Relaxed structures from a DFT study of the etch step *NbO + *Cl → NbOCl(g) (the Nb is an adatom, and takes Cl from the terrace) on Nb(110) with 4.9 Cl per nm² on its terrace

They can include metastable forms and reference structures, such as a clean host or a free molecule. Learned potentials proposed many of the starting structures, and made any amorphous part.

A slab (Cl6Nb65O), relaxed in r2SCAN+rVV10 with the first 32 atoms held:
72
Lattice="11.4108 0 0 -3.8036 10.7582 0 0 0 22.5" pbc="T T F"
Nb 0.951 1.345 6
Nb 3.804 1.345 6
Nb 6.656 1.345 6
Nb 9.509 1.345 6
Nb 0 4.034 6
Nb 2.853 4.034 6
Nb 5.705 4.034 6
Nb 8.558 4.034 6
Nb -0.951 6.724 6
Nb 1.902 6.724 6
Nb 4.755 6.724 6
Nb 7.607 6.724 6
Nb -1.902 9.413 6
Nb 0.951 9.413 6
Nb 3.804 9.413 6
Nb 6.656 9.413 6
Nb 0 0 8.329
Nb 2.853 0 8.329
Nb 5.705 0 8.329
Nb 8.558 0 8.329
Nb -0.951 2.69 8.329
Nb 1.902 2.69 8.329
Nb 4.755 2.69 8.329
Nb 7.607 2.69 8.329
Nb -1.902 5.379 8.329
Nb 0.951 5.379 8.329
Nb 3.804 5.379 8.329
Nb 6.656 5.379 8.329
Nb -2.853 8.069 8.329
Nb 0 8.069 8.329
Nb 2.853 8.069 8.329
Nb 5.705 8.069 8.329
Nb 1.893 6.733 10.536
Nb 3.795 1.344 10.617
Nb 2.895 4.033 10.631
Nb 4.795 6.692 10.613
Nb 7.609 6.737 10.612
Nb -0.996 6.768 10.601
Nb 0.905 9.422 10.625
Nb 6.655 1.336 10.681
Nb 9.522 1.339 10.685
Nb 0.973 1.359 10.685
Nb -0.026 4.03 10.659
Nb 5.75 4.014 10.692
Nb 8.555 4.04 10.675
Nb -1.922 9.447 10.714
Nb 3.815 9.42 10.682
Nb 6.67 9.41 10.672
Nb 0.88 5.447 12.741
Nb 2.86 8.048 12.779
Nb 4.755 2.562 12.921
Nb 3.863 5.335 12.943
Nb 8.634 0.048 13.027
Nb 2.912 0.062 13.021
Nb 10.433 2.662 13.017
Nb 6.745 5.459 12.974
Nb 9.471 5.459 12.967
Nb 5.746 7.996 12.969
Nb 8.499 8.043 13.004
Nb -0.031 8.083 12.972
Nb 1.845 10.75 12.979
Nb 0.032 0.082 13.062
Nb 7.653 2.655 13.084
Nb 2.007 2.856 13.065
O 2.287 4.678 14.23
Nb 2.025 6.713 14.685
Cl 5.492 4.134 14.78
Cl 7.076 0.895 14.902
Cl 0.578 1.789 14.923
Cl 9.083 3.854 14.9
Cl -1.534 9.172 14.863
Cl 6.265 9.6 14.872

A slab (Cl6Nb65O), relaxed in r2SCAN+rVV10 with the first 32 atoms held:
72
Lattice="11.4108 0 0 -3.8036 10.7582 0 0 0 22.5" pbc="T T F"
Nb 0.951 1.345 6
Nb 3.804 1.345 6
Nb 6.656 1.345 6
Nb 9.509 1.345 6
Nb 0 4.034 6
Nb 2.853 4.034 6
Nb 5.705 4.034 6
Nb 8.558 4.034 6
Nb -0.951 6.724 6
Nb 1.902 6.724 6
Nb 4.755 6.724 6
Nb 7.607 6.724 6
Nb -1.902 9.413 6
Nb 0.951 9.413 6
Nb 3.804 9.413 6
Nb 6.656 9.413 6
Nb 0 0 8.329
Nb 2.853 0 8.329
Nb 5.705 0 8.329
Nb 8.558 0 8.329
Nb -0.951 2.69 8.329
Nb 1.902 2.69 8.329
Nb 4.755 2.69 8.329
Nb 7.607 2.69 8.329
Nb -1.902 5.379 8.329
Nb 0.951 5.379 8.329
Nb 3.804 5.379 8.329
Nb 6.656 5.379 8.329
Nb -2.853 8.069 8.329
Nb 0 8.069 8.329
Nb 2.853 8.069 8.329
Nb 5.705 8.069 8.329
Nb 5.713 4.019 10.538
Nb 3.807 1.316 10.626
Nb 6.707 1.311 10.597
Nb 0.956 1.383 10.649
Nb 8.593 3.986 10.639
Nb 4.703 6.748 10.613
Nb 3.82 9.431 10.607
Nb 9.525 1.336 10.688
Nb 0.001 4.029 10.659
Nb 2.828 4.051 10.669
Nb -0.954 6.704 10.7
Nb 7.608 6.726 10.684
Nb 1.868 6.757 10.684
Nb -1.926 9.408 10.673
Nb 0.947 9.409 10.673
Nb 6.653 9.432 10.684
Nb 4.84 2.618 12.747
Nb 6.618 5.381 12.77
Nb 2.807 0.029 12.905
Nb 0.089 0.083 12.935
Nb 3.724 5.403 12.948
Nb 2.887 8.175 12.936
Nb 7.603 2.659 12.99
Nb 0.823 5.347 13.005
Nb 9.487 5.335 13.008
Nb 5.602 8.053 12.961
Nb 8.532 8.115 13.021
Nb 1.98 10.727 12.962
Nb 4.746 10.703 13.032
Nb -0.927 2.672 13.1
Nb 2.051 2.727 13.092
Nb -0.059 8.047 13.088
O 3.717 3.713 14.24
Nb 5.671 4.241 14.707
Cl 2.074 6.687 14.8
Cl 6.891 9.287 14.79
Cl 8.999 1.643 14.92
Cl -1.579 6.999 14.932
Cl 0.462 9.911 14.851
Cl 0.525 3.675 14.979

A slab (Cl6Nb65O), relaxed in r2SCAN+rVV10 with the first 32 atoms held:
72
Lattice="11.4108 0 0 -3.8036 10.7582 0 0 0 22.5" pbc="T T F"
Nb 0.951 1.345 6
Nb 3.804 1.345 6
Nb 6.656 1.345 6
Nb 9.509 1.345 6
Nb 0 4.034 6
Nb 2.853 4.034 6
Nb 5.705 4.034 6
Nb 8.558 4.034 6
Nb -0.951 6.724 6
Nb 1.902 6.724 6
Nb 4.755 6.724 6
Nb 7.607 6.724 6
Nb -1.902 9.413 6
Nb 0.951 9.413 6
Nb 3.804 9.413 6
Nb 6.656 9.413 6
Nb 0 0 8.329
Nb 2.853 0 8.329
Nb 5.705 0 8.329
Nb 8.558 0 8.329
Nb -0.951 2.69 8.329
Nb 1.902 2.69 8.329
Nb 4.755 2.69 8.329
Nb 7.607 2.69 8.329
Nb -1.902 5.379 8.329
Nb 0.951 5.379 8.329
Nb 3.804 5.379 8.329
Nb 6.656 5.379 8.329
Nb -2.853 8.069 8.329
Nb 0 8.069 8.329
Nb 2.853 8.069 8.329
Nb 5.705 8.069 8.329
Nb 3.805 1.33 10.584
Nb 2.825 4.019 10.602
Nb 5.717 4.029 10.603
Nb 1.875 6.761 10.643
Nb 4.776 6.77 10.622
Nb 6.685 1.314 10.656
Nb 9.509 1.347 10.658
Nb 0.94 1.354 10.686
Nb 0.021 4.036 10.657
Nb 8.595 4.015 10.679
Nb -0.964 6.72 10.689
Nb 7.596 6.703 10.658
Nb -1.924 9.434 10.662
Nb 0.941 9.412 10.651
Nb 3.811 9.405 10.653
Nb 6.651 9.425 10.685
Nb 3.788 5.488 12.749
Nb 1.924 10.712 12.828
Nb 2.888 0.128 12.934
Nb 4.769 2.67 12.876
Nb -1.844 5.322 12.918
Nb -3.777 10.744 12.914
Nb 7.61 2.648 13.013
Nb 2.005 2.764 13.002
Nb 6.587 5.313 12.995
Nb 8.468 8.021 12.992
Nb 5.683 8.07 13.02
Nb -0.081 8.153 12.994
Nb -0.905 2.653 13.06
Nb 0.942 5.47 13.069
Nb 2.763 8.148 13.108
Nb 4.798 10.744 13.071
O 6.193 3.615 14.293
Nb 4.401 4.358 14.817
Cl -1.845 9.459 14.788
Cl 9.073 1.669 14.944
Cl 0.429 3.771 14.914
Cl 8.16 6.252 14.864
Cl 1.24 7.195 14.973
Cl 4.294 9.062 14.958

A slab (Cl6Nb65O, net moment 0.5 μB), relaxed in r2SCAN+rVV10 with the first 32 atoms held:
72
Lattice="11.4108 0 0 -3.8036 10.7582 0 0 0 22.5" pbc="T T F"
Nb 0.951 1.345 6
Nb 3.804 1.345 6
Nb 6.656 1.345 6
Nb 9.509 1.345 6
Nb 0 4.034 6
Nb 2.853 4.034 6
Nb 5.705 4.034 6
Nb 8.558 4.034 6
Nb -0.951 6.724 6
Nb 1.902 6.724 6
Nb 4.755 6.724 6
Nb 7.607 6.724 6
Nb -1.902 9.413 6
Nb 0.951 9.413 6
Nb 3.804 9.413 6
Nb 6.656 9.413 6
Nb 0 0 8.329
Nb 2.853 0 8.329
Nb 5.705 0 8.329
Nb 8.558 0 8.329
Nb -0.951 2.69 8.329
Nb 1.902 2.69 8.329
Nb 4.755 2.69 8.329
Nb 7.607 2.69 8.329
Nb -1.902 5.379 8.329
Nb 0.951 5.379 8.329
Nb 3.804 5.379 8.329
Nb 6.656 5.379 8.329
Nb -2.853 8.069 8.329
Nb 0 8.069 8.329
Nb 2.853 8.069 8.329
Nb 5.705 8.069 8.329
Nb 1.893 6.735 10.543
Nb 3.794 1.341 10.617
Nb 2.894 4.032 10.631
Nb 4.792 6.694 10.612
Nb 7.607 6.735 10.613
Nb -0.997 6.766 10.603
Nb 0.908 9.419 10.626
Nb 6.654 1.335 10.681
Nb 9.522 1.341 10.683
Nb 0.973 1.357 10.683
Nb -0.03 4.027 10.655
Nb 5.746 4.014 10.692
Nb 8.552 4.039 10.676
Nb -1.922 9.444 10.717
Nb 3.818 9.422 10.674
Nb 6.67 9.409 10.672
Nb 0.875 5.437 12.739
Nb 2.855 8.046 12.785
Nb 4.75 2.558 12.917
Nb 3.85 5.341 12.946
Nb 8.635 0.042 13.02
Nb 2.91 0.058 13.023
Nb 10.433 2.659 13.015
Nb 6.738 5.457 12.973
Nb 9.469 5.457 12.967
Nb 5.736 7.991 12.968
Nb 8.497 8.043 13.007
Nb -0.03 8.075 12.981
Nb 1.847 10.741 12.979
Nb 0.031 0.081 13.058
Nb 7.649 2.652 13.083
Nb 2.004 2.848 13.063
O 2.283 4.67 14.233
Nb 1.974 6.691 14.716
Cl 5.487 4.129 14.778
Cl 7.081 0.888 14.899
Cl 0.576 1.783 14.923
Cl 9.081 3.85 14.898
Cl -1.527 9.166 14.867
Cl 6.275 9.591 14.866

A slab (Cl5Nb64), relaxed in r2SCAN+rVV10 with the first 32 atoms held:
69
Lattice="11.4108 0 0 -3.8036 10.7582 0 0 0 22.5" pbc="T T F"
Nb 0.951 1.345 6
Nb 3.804 1.345 6
Nb 6.656 1.345 6
Nb 9.509 1.345 6
Nb 0 4.034 6
Nb 2.853 4.034 6
Nb 5.705 4.034 6
Nb 8.558 4.034 6
Nb -0.951 6.724 6
Nb 1.902 6.724 6
Nb 4.755 6.724 6
Nb 7.607 6.724 6
Nb -1.902 9.413 6
Nb 0.951 9.413 6
Nb 3.804 9.413 6
Nb 6.656 9.413 6
Nb 0 0 8.329
Nb 2.853 0 8.329
Nb 5.705 0 8.329
Nb 8.558 0 8.329
Nb -0.951 2.69 8.329
Nb 1.902 2.69 8.329
Nb 4.755 2.69 8.329
Nb 7.607 2.69 8.329
Nb -1.902 5.379 8.329
Nb 0.951 5.379 8.329
Nb 3.804 5.379 8.329
Nb 6.656 5.379 8.329
Nb -2.853 8.069 8.329
Nb 0 8.069 8.329
Nb 2.853 8.069 8.329
Nb 5.705 8.069 8.329
Nb 6.634 1.348 10.628
Nb 3.807 1.352 10.586
Nb 2.863 4.041 10.638
Nb -0.937 6.737 10.624
Nb 1.895 6.723 10.62
Nb 4.739 6.72 10.629
Nb 7.6 6.713 10.611
Nb 0.969 1.329 10.704
Nb 9.506 1.347 10.694
Nb -0.002 4.014 10.689
Nb 5.708 4.046 10.697
Nb 8.548 4.036 10.701
Nb -1.905 9.413 10.691
Nb 0.947 9.405 10.65
Nb 3.809 9.421 10.657
Nb 6.669 9.407 10.699
Nb 0.965 5.401 12.835
Nb 2.817 8.058 12.846
Nb 2.985 0.042 12.922
Nb 5.702 0.011 12.859
Nb 8.503 0.062 12.916
Nb 1.953 2.658 12.937
Nb 4.715 2.652 12.948
Nb -1.876 5.439 12.919
Nb 3.763 5.437 12.912
Nb 8.55 7.947 12.92
Nb 0.022 8.026 12.93
Nb 5.713 8.025 12.935
Nb 7.566 2.628 12.961
Nb 10.41 2.658 12.996
Nb 6.635 5.483 12.991
Nb -3.769 10.748 13.084
Cl 8.832 3.866 14.797
Cl 5.23 4.329 14.807
Cl -1.743 9.304 14.753
Cl 6.029 9.711 14.837
Cl 0.522 1.815 14.882

A slab (Cl6Nb65O), relaxed in r2SCAN+rVV10 with the first 32 atoms held:
72
Lattice="11.4108 0 0 -3.8036 10.7582 0 0 0 22.5" pbc="T T F"
Nb 0.951 1.345 6
Nb 3.804 1.345 6
Nb 6.656 1.345 6
Nb 9.509 1.345 6
Nb 0 4.034 6
Nb 2.853 4.034 6
Nb 5.705 4.034 6
Nb 8.558 4.034 6
Nb -0.951 6.724 6
Nb 1.902 6.724 6
Nb 4.755 6.724 6
Nb 7.607 6.724 6
Nb -1.902 9.413 6
Nb 0.951 9.413 6
Nb 3.804 9.413 6
Nb 6.656 9.413 6
Nb 0 0 8.329
Nb 2.853 0 8.329
Nb 5.705 0 8.329
Nb 8.558 0 8.329
Nb -0.951 2.69 8.329
Nb 1.902 2.69 8.329
Nb 4.755 2.69 8.329
Nb 7.607 2.69 8.329
Nb -1.902 5.379 8.329
Nb 0.951 5.379 8.329
Nb 3.804 5.379 8.329
Nb 6.656 5.379 8.329
Nb -2.853 8.069 8.329
Nb 0 8.069 8.329
Nb 2.853 8.069 8.329
Nb 5.705 8.069 8.329
Nb 3.783 1.369 10.641
Nb 0.016 4.045 10.634
Nb 2.836 3.997 10.614
Nb 1.847 6.675 10.576
Nb 4.788 6.708 10.617
Nb 0.889 9.473 10.641
Nb 3.835 9.467 10.56
Nb 0.934 1.332 10.692
Nb 9.521 1.347 10.683
Nb 6.659 1.366 10.68
Nb 5.734 4.022 10.676
Nb 8.578 4.018 10.68
Nb -0.965 6.739 10.698
Nb 7.622 6.69 10.674
Nb -1.919 9.401 10.671
Nb 6.67 9.414 10.678
Nb 2.824 8.206 12.59
Nb 5.658 0.077 12.876
Nb 1.879 2.786 12.927
Nb -1.834 5.301 12.927
Nb 3.783 5.374 12.854
Nb 7.711 2.634 13.027
Nb -0.859 2.752 12.971
Nb 0.99 5.438 13.03
Nb 5.637 8.025 12.961
Nb -0.988 10.732 13.018
Nb 4.699 10.693 12.987
Nb 7.532 10.73 13.009
Nb 4.813 2.673 13.063
Nb 6.657 5.33 13.13
Nb 8.514 8.022 13.053
Nb -0.001 8.1 13.06
O 5.061 6.463 14.262
Nb 3.15 7.131 14.737
Cl 9.589 1.313 14.822
Cl 3.287 1.717 14.852
Cl 8.287 6.31 14.918
Cl -2.379 9.694 14.901
Cl 6.28 3.531 14.964
Cl 0.729 6.801 15.319

A slab (Cl6Nb65O), relaxed in r2SCAN+rVV10 with the first 32 atoms held:
72
Lattice="11.4108 0 0 -3.8036 10.7582 0 0 0 22.5" pbc="T T F"
Nb 0.951 1.345 6
Nb 3.804 1.345 6
Nb 6.656 1.345 6
Nb 9.509 1.345 6
Nb 0 4.034 6
Nb 2.853 4.034 6
Nb 5.705 4.034 6
Nb 8.558 4.034 6
Nb -0.951 6.724 6
Nb 1.902 6.724 6
Nb 4.755 6.724 6
Nb 7.607 6.724 6
Nb -1.902 9.413 6
Nb 0.951 9.413 6
Nb 3.804 9.413 6
Nb 6.656 9.413 6
Nb 0 0 8.329
Nb 2.853 0 8.329
Nb 5.705 0 8.329
Nb 8.558 0 8.329
Nb -0.951 2.69 8.329
Nb 1.902 2.69 8.329
Nb 4.755 2.69 8.329
Nb 7.607 2.69 8.329
Nb -1.902 5.379 8.329
Nb 0.951 5.379 8.329
Nb 3.804 5.379 8.329
Nb 6.656 5.379 8.329
Nb -2.853 8.069 8.329
Nb 0 8.069 8.329
Nb 2.853 8.069 8.329
Nb 5.705 8.069 8.329
Nb 5.728 4.022 10.649
Nb -0.968 6.746 10.606
Nb 1.905 6.707 10.578
Nb 4.785 6.686 10.587
Nb -1.946 9.411 10.622
Nb 0.932 9.443 10.64
Nb 3.842 9.413 10.645
Nb 3.795 1.348 10.695
Nb 6.642 1.319 10.674
Nb 9.504 1.35 10.702
Nb 0.947 1.377 10.665
Nb 2.879 4.007 10.687
Nb 8.548 4.038 10.658
Nb -0.021 4.054 10.7
Nb 7.612 6.715 10.661
Nb 6.664 9.4 10.656
Nb 2.952 8.043 12.785
Nb 4.83 2.707 12.94
Nb 6.677 5.338 12.93
Nb 0.912 5.421 12.913
Nb -0.016 8.131 12.893
Nb -1.075 10.73 12.871
Nb 0.028 0.058 13.038
Nb 7.525 2.596 13.039
Nb 10.388 2.766 12.979
Nb 3.885 5.351 12.954
Nb -1.878 5.519 12.977
Nb 5.709 7.93 12.964
Nb 8.532 8.099 12.954
Nb 4.788 10.665 12.968
Nb 1.872 2.64 13.091
Nb 1.879 10.657 13.099
O 1.469 8.86 14.251
Cl 3.826 1.246 14.79
Cl 8.479 4.163 14.811
Nb 1.825 6.93 14.789
Cl 6.822 9.198 14.834
Cl 7.329 0.839 14.948
Cl 0.241 1.784 14.948
Cl 2.447 4.493 14.986

A slab (Cl6Nb65O), relaxed in r2SCAN+rVV10 with the first 32 atoms held:
72
Lattice="11.4108 0 0 -3.8036 10.7582 0 0 0 22.5" pbc="T T F"
Nb 0.951 1.345 6
Nb 3.804 1.345 6
Nb 6.656 1.345 6
Nb 9.509 1.345 6
Nb 0 4.034 6
Nb 2.853 4.034 6
Nb 5.705 4.034 6
Nb 8.558 4.034 6
Nb -0.951 6.724 6
Nb 1.902 6.724 6
Nb 4.755 6.724 6
Nb 7.607 6.724 6
Nb -1.902 9.413 6
Nb 0.951 9.413 6
Nb 3.804 9.413 6
Nb 6.656 9.413 6
Nb 0 0 8.329
Nb 2.853 0 8.329
Nb 5.705 0 8.329
Nb 8.558 0 8.329
Nb -0.951 2.69 8.329
Nb 1.902 2.69 8.329
Nb 4.755 2.69 8.329
Nb 7.607 2.69 8.329
Nb -1.902 5.379 8.329
Nb 0.951 5.379 8.329
Nb 3.804 5.379 8.329
Nb 6.656 5.379 8.329
Nb -2.853 8.069 8.329
Nb 0 8.069 8.329
Nb 2.853 8.069 8.329
Nb 5.705 8.069 8.329
Nb 3.796 1.366 10.621
Nb 2.841 4.001 10.583
Nb 1.888 6.687 10.583
Nb 4.78 6.717 10.596
Nb 7.604 6.695 10.642
Nb 0.895 9.419 10.608
Nb 3.843 9.478 10.606
Nb 0.941 1.33 10.704
Nb 6.636 1.341 10.656
Nb 9.495 1.353 10.706
Nb 0.008 4.024 10.685
Nb 5.731 4.003 10.684
Nb 8.565 4.06 10.672
Nb -0.93 6.752 10.665
Nb -1.921 9.402 10.707
Nb 6.669 9.404 10.712
Nb 2.9 8.182 12.65
Nb 2.899 0.017 12.93
Nb 5.591 0.012 12.932
Nb 4.753 2.615 12.919
Nb 1.94 2.734 12.948
Nb 3.852 5.329 12.852
Nb -1.864 5.419 12.94
Nb 8.54 7.931 12.919
Nb 7.609 2.715 13.019
Nb 10.414 2.684 13.003
Nb 6.65 5.401 13.032
Nb 1.055 5.452 12.977
Nb 8.523 0.044 13.056
Nb 5.66 8.006 13.079
Nb 0.043 8.064 13.089
Nb 7.559 10.746 13.125
O 5.132 6.342 14.329
Nb 3.167 6.925 14.752
Cl -1.791 9.281 14.796
Cl 6.811 1.116 14.859
Cl 0.557 1.812 14.88
Cl 8.921 3.905 14.873
Cl 6.054 9.727 14.98
Cl 0.743 6.672 15.324
